Relaxed crystal structures

Ni4Pt (I4/m), relaxed in r2SCAN:
{"group": "I4/m", "cell": {"a": 5.677, "c": 3.601}, "sites": [["Pt", "2a", 0, 0, 0], ["Ni", "8h", 0.1949, 0.4039, 0]]}

Ni6IrCu (Fm-3m), relaxed in r2SCAN:
{"group": "Fm-3m", "cell": {"a": 7.108}, "sites": [["Cu", "4a", 0, 0, 0], ["Ni", "24d", 0, 0.25, 0.25], ["Ir", "4b", 0.5, 0.5, 0.5]]}

Ni9Ir2Zn (P-3m1), relaxed in r2SCAN:
{"group": "P-3m1", "cell": {"a": 5.064, "c": 6.195}, "sites": [["Zn", "1a", 0, 0, 0], ["Ir", "2d", "1/3", "2/3", 0.3302], ["Ni", "3e", 0.5, 0, 0], ["Ni", "6i", 0.8332, 0.1668, 0.3326]]}

Ni5Ir2Zn (P4/mmm), relaxed in r2SCAN:
{"group": "P4/mmm", "cell": {"a": 5.13, "c": 3.625}, "sites": [["Zn", "1a", 0, 0, 0], ["Ni", "1c", 0.5, 0.5, 0], ["Ir", "2f", 0, 0.5, 0], ["Ni", "4k", 0.2589, 0.2589, 0.5]]}

Ni6RuZn (Fm-3m), relaxed in r2SCAN:
{"group": "Fm-3m", "cell": {"a": 7.125}, "sites": [["Zn", "4a", 0, 0, 0], ["Ni", "24d", 0, 0.25, 0.25], ["Ru", "4b", 0.5, 0.5, 0.5]]}

ReCoNi12Zn2 (P4/mmm), relaxed in r2SCAN:
{"group": "P4/mmm", "cell": {"a": 4.995, "c": 7.042}, "sites": [["Re", "1a", 0, 0, 0], ["Co", "1d", 0.5, 0.5, 0.5], ["Zn", "1c", 0.5, 0.5, 0], ["Zn", "1b", 0, 0, 0.5], ["Ni", "2f", 0, 0.5, 0], ["Ni", "2e", 0, 0.5, 0.5], ["Ni", "8r", 0.2499, 0.2499, 0.2511]]}

FeNi12OsZn2 (P4/mmm), relaxed in r2SCAN:
{"group": "P4/mmm", "cell": {"a": 5.008, "c": 7.082}, "sites": [["Os", "1a", 0, 0, 0], ["Fe", "1d", 0.5, 0.5, 0.5], ["Zn", "1c", 0.5, 0.5, 0], ["Zn", "1b", 0, 0, 0.5], ["Ni", "2f", 0, 0.5, 0], ["Ni", "2e", 0, 0.5, 0.5], ["Ni", "8r", 0.2509, 0.2509, 0.252]]}

Ni6IrCu (Cmmm), relaxed in r2SCAN:
{"group": "Cmmm", "cell": {"a": 7.094, "b": 5.036, "c": 5.009}, "sites": [["Ir", "2a", 0, 0, 0], ["Cu", "2c", 0.5, 0, 0.5], ["Ni", "2b", 0.5, 0, 0], ["Ni", "2d", 0, 0, 0.5], ["Ni", "8m", 0.25, 0.25, 0.2519]]}

Ni6IrCu (P4/nmm), relaxed in r2SCAN:
{"group": "P4/nmm", "origin": 1, "cell": {"a": 3.554, "c": 14.159}, "sites": [["Cu", "2a", 0, 0, 0], ["Ni", "2b", 0, 0, 0.5], ["Ni", "4f", 0, 0, 0.2431], ["Ni", "2c", 0, 0.5, 0.1229], ["Ni", "2c", 0, 0.5, 0.875], ["Ir", "2c", 0, 0.5, 0.3718], ["Ni", "2c", 0, 0.5, 0.6311]]}
